Relaxed point defects in Mn2N (Pbcn)

Each is one defect in a periodic cell, named by the atoms that it adds and removes. Nearby atoms may have rearranged, and its site needn't be the most stable one. Unless it was free, the lattice is the bulk crystal's, which may come from another functional.

Ge in place of one N atom (GeMn64N31, net moment 0.5 μB), relaxed in r2SCAN:
96
Lattice="-9.2814 5.7556 0.014 -18.5628 0 0 18.5628 -17.2425 9.9266" pbc="T T T"
Mn -17.268 3.702 0.239
Mn -17.231 0.525 0.301
Mn -12.774 0.7 0.426
Mn -8.112 0.709 0.423
Mn -3.46 0.687 0.434
Mn -8.107 3.55 0.431
Mn -22.014 3.58 0.434
Mn -12.766 3.55 0.445
N -2.351 -0.809 1.242
N -6.946 -0.712 1.247
Ge -18.703 2.047 1.202
N -16.203 -0.793 1.266
N -11.634 -0.719 1.261
N -23.147 2.14 1.271
N -13.931 2.127 1.261
N -9.267 2.128 1.261
Mn -5.822 -2.104 2.038
Mn -5.76 0.775 2.048
Mn -1.189 -2.17 2.077
Mn -15.07 -2.137 2.063
Mn -15.077 0.767 2.061
Mn -10.429 0.785 2.072
Mn -10.541 -1.946 2.261
Mn -19.872 0.435 2.291
Mn -3.477 -3.634 2.927
Mn 1.189 -3.636 2.918
Mn -3.513 -0.773 2.948
Mn -17.432 -0.741 2.926
Mn -8.143 -0.745 2.9
Mn -12.735 -3.634 2.954
Mn -12.81 -0.718 2.955
Mn -8.042 -3.539 3.121
N -6.944 -5.021 3.719
N -2.32 -4.986 3.728
N 2.343 -4.999 3.708
N -18.558 -2.134 3.72
N -13.927 -2.13 3.731
N -4.664 -2.129 3.72
N -11.645 -5.025 3.815
N -9.283 -2.073 3.807
Mn -5.791 -6.438 4.537
Mn 3.483 -6.435 4.532
Mn -5.798 -3.56 4.549
Mn -1.157 -3.559 4.544
Mn -10.434 -6.483 4.601
Mn -1.145 -6.381 4.573
Mn -15.085 -3.556 4.555
Mn -10.446 -3.563 4.558
Mn -8.094 -7.94 5.38
Mn -3.466 -7.927 5.4
Mn 5.804 -7.938 5.393
Mn -12.801 -5.072 5.438
Mn -8.135 -5.053 5.411
Mn -3.488 -5.06 5.41
Mn 1.169 -5.054 5.388
Mn 1.165 -7.933 5.451
N -4.623 -9.356 6.228
N 0.004 -9.366 6.239
N 4.635 -9.365 6.203
N 9.317 -9.373 6.199
N -11.619 -6.48 6.249
N -6.97 -6.486 6.216
N -2.33 -6.486 6.234
N 2.323 -6.479 6.214
Mn -10.447 -7.865 6.923
Mn -5.762 -10.747 6.982
Mn -1.149 -10.726 7.017
Mn 3.499 -10.742 6.998
Mn 8.142 -10.72 6.996
Mn -1.183 -7.851 7.036
Mn 3.466 -7.857 7.011
Mn -5.812 -7.847 7.021
Mn -3.481 -12.259 7.901
Mn 10.437 -12.285 7.865
Mn 1.151 -12.19 7.857
Mn 5.801 -12.245 7.893
Mn -8.104 -9.389 7.893
Mn -3.453 -9.37 7.903
Mn 1.183 -9.357 7.903
Mn 5.764 -9.399 7.857
N 0.01 -13.566 8.594
N -6.895 -10.76 8.63
N 4.644 -13.615 8.673
N 9.263 -13.609 8.692
N 13.922 -13.636 8.667
N -2.302 -10.744 8.692
N 2.348 -10.722 8.672
N 6.961 -10.742 8.659
Mn -1.36 -14.849 9.159
Mn 12.776 -15.056 9.512
Mn 3.482 -15.035 9.492
Mn 8.113 -15.042 9.502
Mn -5.748 -12.189 9.497
Mn -1.129 -12.153 9.541
Mn 3.523 -12.137 9.491
Mn 8.202 -12.083 9.554
